Relaxed structures: TiAl(101) on ZrO2(210) (polar orthorhombic hafnia structure)

The metal film is strained to fit the substrate, and the learned potential PET-MAD placed it. DFT then relaxed the substrate's upper half and the film's two nearest planes, with the rest of the film rigid.

The substrate's slab alone (32 O and 16 Zr atoms), relaxed in r2SCAN+rVV10:
48
Lattice="0 5.0843 0 -11.4129 0 0 0 0 28.7666" pbc="T T F"
O -1.14 0.905 5.537
O -6.975 1.186 5.5
Zr -5.427 0.148 6.143
O -3.834 1.357 6.307
Zr -11.19 2.089 6.309
O -9.582 0.937 6.485
O -3.708 3.948 6.546
O -9.53 3.463 6.622
Zr -7.883 2.297 6.917
O -6.193 3.498 6.891
Zr -2.205 0.109 7.046
O -0.918 3.475 7.254
O -5.745 0.954 7.963
O -0.275 0.999 8.043
Zr -4.341 2.63 7.973
Zr -9.827 4.919 8.22
O -8.247 1.211 8.626
O -2.832 1.285 8.72
O -8.144 3.771 8.846
O -2.765 3.809 9.026
Zr -1.084 2.549 9.271
O -10.61 3.28 9.332
Zr -6.64 0.007 9.559
O -5.507 3.253 9.575
O -10.098 0.754 10.287
Zr -8.906 2.48 10.34
Zr -2.984 0.078 10.595
O -4.902 0.753 10.562
O -1.333 1.314 10.899
O -7.379 1.206 11.067
O -1.276 3.873 11.183
O -7.277 3.732 11.284
Zr -5.676 2.395 11.679
O -3.824 3.588 11.843
O -9.779 3.515 11.924
Zr -11.181 0.106 11.955
O -3.202 0.995 12.627
Zr -1.909 2.693 12.857
O -9.332 0.975 12.969
Zr -7.628 4.842 12.971
O -5.994 0.941 13.276
O -0.407 1.435 13.368
O -5.928 3.501 13.414
O -0.264 3.927 13.601
Zr -4.329 4.671 13.564
Zr -10.09 2.708 13.743
O -2.96 3.502 14.357
O -8.55 3.749 14.394

The strained film alone (16 Al and 16 Ti atoms), relaxed in r2SCAN+rVV10:
32
Lattice="0 5.0843 0 -11.4129 0 0 0 0 28.7666" pbc="T T F"
Al -10.673 4.531 16.501
Al -7.819 4.531 16.501
Al -4.966 4.531 16.501
Al -2.113 4.531 16.501
Ti -9.246 1.976 16.608
Ti -6.393 1.976 16.608
Ti -3.54 1.976 16.608
Ti -0.686 1.976 16.608
Al -10.672 1.008 18.816
Al -7.819 1.008 18.816
Al -4.966 1.008 18.816
Al -2.113 1.008 18.816
Ti -9.246 3.549 18.834
Ti -6.393 3.549 18.834
Ti -3.54 3.549 18.835
Ti -0.687 3.549 18.835
Ti -9.245 0.074 21.106
Ti -6.392 0.074 21.106
Ti -3.539 0.074 21.106
Ti -0.686 0.074 21.106
Al -10.672 2.616 21.106
Al -7.819 2.616 21.106
Al -4.965 2.616 21.106
Al -2.112 2.616 21.106
Ti -9.245 1.719 23.414
Ti -6.392 1.719 23.414
Ti -3.539 1.719 23.414
Ti -0.686 1.719 23.414
Al -10.672 4.261 23.414
Al -7.819 4.261 23.414
Al -4.965 4.261 23.414
Al -2.112 4.261 23.414
